Relaxed crystal structures

Rb3NiO2 (P41212), relaxed in r2SCAN:
{"group": "P4_12_12", "cell": {"a": 6.279, "c": 14.514}, "sites": [["Rb", "4a", 0.0387, 0.0387, 0], ["Rb", "8b", 0.0177, 0.4821, 0.6248], ["Ni", "4a", 0.5031, 0.5031, 0], ["O", "8b", 0.1924, 0.202, 0.2406]]}

K3FeO2 (P41212), relaxed in r2SCAN:
{"group": "P4_12_12", "cell": {"a": 6.087, "c": 14.369}, "sites": [["K", "4a", 0.0093, 0.0093, 0], ["K", "8b", 0.0034, 0.4968, 0.625], ["Fe", "4a", 0.5002, 0.5002, 0], ["O", "8b", 0.2053, 0.2063, 0.2482]]}

K3CoO2 (Pnma), relaxed in r2SCAN:
{"group": "Pnma", "cell": {"a": 11.787, "b": 7.268, "c": 5.962}, "sites": [["K", "4c", 0.0961, 0.25, 0.2177], ["K", "8d", 0.1388, 0.4998, 0.6689], ["Co", "4c", 0.3816, 0.25, 0.6821], ["O", "4c", 0.2826, 0.25, 0.4655], ["O", "4c", 0.4737, 0.25, 0.9093]]}

Rb3PdO2 (P41212), relaxed in r2SCAN:
{"group": "P4_12_12", "cell": {"a": 6.432, "c": 14.411}, "sites": [["Rb", "4a", 0.0621, 0.0621, 0], ["Rb", "8b", 0.0271, 0.4763, 0.6247], ["Pd", "4a", 0.502, 0.502, 0], ["O", "8b", 0.2071, 0.2166, 0.2368]]}

Rb3RhO2 (P41212), relaxed in r2SCAN:
{"group": "P4_12_12", "cell": {"a": 6.401, "c": 14.841}, "sites": [["Rb", "4a", 0.0493, 0.0493, 0], ["Rb", "8b", 0.021, 0.4817, 0.625], ["Rh", "4a", 0.501, 0.501, 0], ["O", "8b", 0.2049, 0.2087, 0.2399]]}

K3PdO2 (Pnma), relaxed in r2SCAN:
{"group": "Pnma", "cell": {"a": 12.086, "b": 7.217, "c": 6.083}, "sites": [["K", "4c", 0.0916, 0.25, 0.2085], ["K", "8d", 0.1406, 0.5003, 0.6526], ["Pd", "4c", 0.3823, 0.25, 0.6697], ["O", "4c", 0.2743, 0.25, 0.4339], ["O", "4c", 0.4808, 0.25, 0.9202]]}

Na3RhO2 (Ibam), relaxed in r2SCAN:
{"group": "Ibam", "cell": {"a": 5.379, "b": 10.709, "c": 5.788}, "sites": [["Na", "4b", 0.5, 0, 0.25], ["Na", "8g", 0, 0.2393, 0.25], ["Rh", "4c", 0, 0, 0], ["O", "8j", 0.2623, 0.13, 0]]}

K3RhO2 (Pnma), relaxed in r2SCAN:
{"group": "Pnma", "cell": {"a": 12.003, "b": 7.328, "c": 6.073}, "sites": [["K", "4c", 0.0969, 0.25, 0.2066], ["K", "8d", 0.1386, 0.4995, 0.6639], ["Rh", "4c", 0.3822, 0.25, 0.6821], ["O", "4c", 0.2784, 0.25, 0.4502], ["O", "4c", 0.4789, 0.25, 0.9254]]}

Cs3NiO2 (P42/mnm), relaxed in r2SCAN:
{"group": "P4_2/mnm", "cell": {"a": 6.562, "c": 7.732}, "sites": [["Cs", "2b", 0, 0, 0.5], ["Cs", "4d", 0, 0.5, 0.25], ["Ni", "2a", 0, 0, 0], ["O", "4f", 0.1895, 0.1895, 0]]}

Cs3PdO2 (P42/mnm), relaxed in r2SCAN:
{"group": "P4_2/mnm", "cell": {"a": 6.725, "c": 7.682}, "sites": [["Cs", "2a", 0, 0, 0], ["Cs", "4d", 0, 0.5, 0.25], ["Pd", "2b", 0, 0, 0.5], ["O", "4f", 0.2964, 0.2964, 0]]}

Cs3RuO2 (P42/mnm), relaxed in r2SCANh:
{"group": "P4_2/mnm", "cell": {"a": 6.686, "c": 7.957}, "sites": [["Cs", "2a", 0, 0, 0], ["Cs", "4d", 0, 0.5, 0.25], ["Ru", "2b", 0, 0, 0.5], ["O", "4f", 0.3061, 0.3061, 0]]}

Cs3RuO2 (P42/mnm), relaxed in r2SCAN:
{"group": "P4_2/mnm", "cell": {"a": 6.725, "c": 8.044}, "sites": [["Cs", "2a", 0, 0, 0], ["Cs", "4d", 0, 0.5, 0.25], ["Ru", "2b", 0, 0, 0.5], ["O", "4f", 0.2987, 0.2987, 0]]}

Rb3CoO2 (Pnma), relaxed in r2SCAN:
{"group": "Pnma", "cell": {"a": 12.285, "b": 7.676, "c": 6.181}, "sites": [["Rb", "4c", 0.1014, 0.25, 0.2191], ["Rb", "8d", 0.1372, 0.4995, 0.6833], ["Co", "4c", 0.3811, 0.25, 0.6954], ["O", "4c", 0.2851, 0.25, 0.4882], ["O", "4c", 0.4714, 0.25, 0.9119]]}
